Relaxed structures: Pd2Au2Zn

In Pd2Au2Zn, a fraction x of the Au atoms was replaced by Ag. Every composition used one cell of 10 atoms with 4 of these sites, and the atoms and the lattice relaxed.

Pd2Au2Zn (Fmmm), relaxed in r2SCAN (our DFT code):
{"group": "Fmmm", "cell": {"a": 4.152, "b": 4.159, "c": 18.004}, "sites": [["Au", "8i", 0, 0, 0.194], ["Pd", "8i", 0, 0, 0.4141], ["Zn", "4a", 0, 0, 0]]}

Pd2Au2Zn (Fmmm), relaxed in PBEsol (our DFT code):
{"group": "Fmmm", "cell": {"a": 4.11, "b": 4.12, "c": 17.906}, "sites": [["Au", "8i", 0, 0, 0.1944], ["Pd", "8i", 0, 0, 0.4131], ["Zn", "4a", 0, 0, 0]]}

Pd2Au2Zn (Fmmm), relaxed in SG4 (VASP):
{"group": "Fmmm", "cell": {"a": 4.107, "b": 4.117, "c": 17.908}, "sites": [["Au", "8i", 0, 0, 0.1946], ["Pd", "8i", 0, 0, 0.4126], ["Zn", "4a", 0, 0, 0]]}

Pd2Au2Zn (Fmmm), relaxed in r2SCAN+SOC (our DFT code):
{"group": "Fmmm", "cell": {"a": 4.136, "b": 4.146, "c": 18.04}, "sites": [["Au", "8i", 0, 0, 0.1943], ["Pd", "8i", 0, 0, 0.4136], ["Zn", "4a", 0, 0, 0]]}

Pd2Au2Zn (Fmmm), relaxed in HSE06 (our DFT code):
{"group": "Fmmm", "cell": {"a": 4.181, "b": 4.19, "c": 17.891}, "sites": [["Au", "8i", 0, 0, 0.1944], ["Pd", "8i", 0, 0, 0.4137], ["Zn", "4a", 0, 0, 0]]}

Pd2Au2Zn (Fmmm), relaxed in HSEsol (our DFT code):
{"group": "Fmmm", "cell": {"a": 4.125, "b": 4.133, "c": 17.747}, "sites": [["Au", "8i", 0, 0, 0.1944], ["Pd", "8i", 0, 0, 0.4136], ["Zn", "4a", 0, 0, 0]]}

Pd4AgAu3Zn2 (Amm2), relaxed in PBEsol (our DFT code):
{"group": "Amm2", "cell": {"a": 4.105, "b": 4.115, "c": 17.897}, "sites": [["Ag", "2a", 0, 0, 0.1947], ["Au", "2a", 0, 0, 0.8052], ["Au", "2b", 0.5, 0, 0.3052], ["Au", "2b", 0.5, 0, 0.6942], ["Pd", "2a", 0, 0, 0.4131], ["Pd", "2a", 0, 0, 0.5872], ["Pd", "2b", 0.5, 0, 0.0871], ["Pd", "2b", 0.5, 0, 0.9129], ["Zn", "2a", 0, 0, 0.0003], ["Zn", "2b", 0.5, 0, 0.5002]]}

Pd4AgAu3Zn2 (Amm2), relaxed in SG4 (VASP):
{"group": "Amm2", "cell": {"a": 4.103, "b": 4.112, "c": 17.905}, "sites": [["Ag", "2a", 0, 0, 0.1949], ["Au", "2a", 0, 0, 0.8051], ["Au", "2b", 0.5, 0, 0.305], ["Au", "2b", 0.5, 0, 0.6944], ["Pd", "2a", 0, 0, 0.4126], ["Pd", "2a", 0, 0, 0.5877], ["Pd", "2b", 0.5, 0, 0.0875], ["Pd", "2b", 0.5, 0, 0.9124], ["Zn", "2a", 0, 0, 0.0003], ["Zn", "2b", 0.5, 0, 0.5001]]}

Pd2AgAuZn (Cmcm), relaxed in PBEsol (our DFT code):
{"group": "Cmcm", "cell": {"a": 4.117, "b": 17.854, "c": 4.103}, "sites": [["Ag", "4c", 0, 0.445, 0.75], ["Au", "4c", 0, 0.0554, 0.75], ["Pd", "4c", 0, 0.1626, 0.25], ["Pd", "4c", 0, 0.3371, 0.25], ["Zn", "4c", 0, 0.2502, 0.75]]}

Pd2AgAuZn (Cmcm), relaxed in SG4 (VASP):
{"group": "Cmcm", "cell": {"a": 4.115, "b": 17.862, "c": 4.101}, "sites": [["Ag", "4c", 0, 0.4452, 0.75], ["Au", "4c", 0, 0.0552, 0.75], ["Pd", "4c", 0, 0.1622, 0.25], ["Pd", "4c", 0, 0.3376, 0.25], ["Zn", "4c", 0, 0.2502, 0.75]]}

Pd2AgAuZn (Cmcm), relaxed in r2SCAN+SOC (our DFT code):
{"group": "Cmcm", "cell": {"a": 4.154, "b": 17.96, "c": 4.138}, "sites": [["Ag", "4c", 0, 0.4447, 0.75], ["Au", "4c", 0, 0.0556, 0.75], ["Pd", "4c", 0, 0.1633, 0.25], ["Pd", "4c", 0, 0.3363, 0.25], ["Zn", "4c", 0, 0.2502, 0.75]]}

Pd2AgAuZn (Cmcm), relaxed in HSE06 (our DFT code):
{"group": "Cmcm", "cell": {"a": 4.2, "b": 17.836, "c": 4.188}, "sites": [["Ag", "4c", 0, 0.4445, 0.75], ["Au", "4c", 0, 0.0558, 0.75], ["Pd", "4c", 0, 0.1636, 0.25], ["Pd", "4c", 0, 0.3361, 0.25], ["Zn", "4c", 0, 0.25, 0.75]]}

Pd2AgAuZn (Cmcm), relaxed in HSEsol (our DFT code):
{"group": "Cmcm", "cell": {"a": 4.14, "b": 17.657, "c": 4.129}, "sites": [["Ag", "4c", 0, 0.4448, 0.75], ["Au", "4c", 0, 0.0555, 0.75], ["Pd", "4c", 0, 0.1633, 0.25], ["Pd", "4c", 0, 0.3364, 0.25], ["Zn", "4c", 0, 0.2501, 0.75]]}

Pd4Ag3AuZn2 (Amm2), relaxed in PBEsol (our DFT code):
{"group": "Amm2", "cell": {"a": 4.102, "b": 4.11, "c": 17.852}, "sites": [["Ag", "2a", 0, 0, 0.1949], ["Ag", "2b", 0.5, 0, 0.3048], ["Ag", "2b", 0.5, 0, 0.6948], ["Au", "2a", 0, 0, 0.8051], ["Pd", "2a", 0, 0, 0.4127], ["Pd", "2a", 0, 0, 0.5874], ["Pd", "2b", 0.5, 0, 0.0873], ["Pd", "2b", 0.5, 0, 0.9126], ["Zn", "2a", 0, 0, 0.0003], ["Zn", "2b", 0.5, 0, 0.5001]]}

Pd4Ag3AuZn2 (Amm2), relaxed in SG4 (VASP):
{"group": "Amm2", "cell": {"a": 4.1, "b": 4.11, "c": 17.866}, "sites": [["Ag", "2a", 0, 0, 0.195], ["Ag", "2b", 0.5, 0, 0.3047], ["Ag", "2b", 0.5, 0, 0.6949], ["Au", "2a", 0, 0, 0.805], ["Pd", "2a", 0, 0, 0.4123], ["Pd", "2a", 0, 0, 0.5878], ["Pd", "2b", 0.5, 0, 0.0877], ["Pd", "2b", 0.5, 0, 0.9122], ["Zn", "2a", 0, 0, 0.0003], ["Zn", "2b", 0.5, 0, 0.5001]]}

Pd2Ag2Zn (I4/mmm), relaxed in r2SCAN (our DFT code):
{"group": "I4/mmm", "cell": {"a": 2.941, "c": 17.856}, "sites": [["Ag", "4e", 0, 0, 0.1945], ["Pd", "4e", 0, 0, 0.4136], ["Zn", "2a", 0, 0, 0]]}

Pd2Ag2Zn (started in I4/mmm), relaxed in PBEsol (our DFT code):
{"group": "Fmmm", "cell": {"a": 4.106, "b": 4.11, "c": 17.804}, "sites": [["Ag", "8i", 0, 0, 0.195], ["Pd", "8i", 0, 0, 0.4125], ["Zn", "4a", 0, 0, 0]]}

Pd2Ag2Zn (started in I4/mmm), relaxed in SG4 (VASP):
{"group": "Fmmm", "cell": {"a": 4.106, "b": 4.111, "c": 17.82}, "sites": [["Ag", "8i", 0, 0, 0.1951], ["Pd", "8i", 0, 0, 0.4122], ["Zn", "4a", 0, 0, 0]]}

Pd2Ag2Zn (started in I4/mmm), relaxed in r2SCAN+SOC (our DFT code):
{"group": "Fmmm", "cell": {"a": 4.152, "b": 4.153, "c": 17.894}, "sites": [["Ag", "8i", 0, 0, 0.1945], ["Pd", "8i", 0, 0, 0.4136], ["Zn", "4a", 0, 0, 0]]}

Pd2Ag2Zn (started in I4/mmm), relaxed in HSEsol (our DFT code):
{"group": "Fmmm", "cell": {"a": 4.146, "b": 4.148, "c": 17.545}, "sites": [["Ag", "8i", 0, 0, 0.1946], ["Pd", "8i", 0, 0, 0.4134], ["Zn", "4a", 0, 0, 0]]}
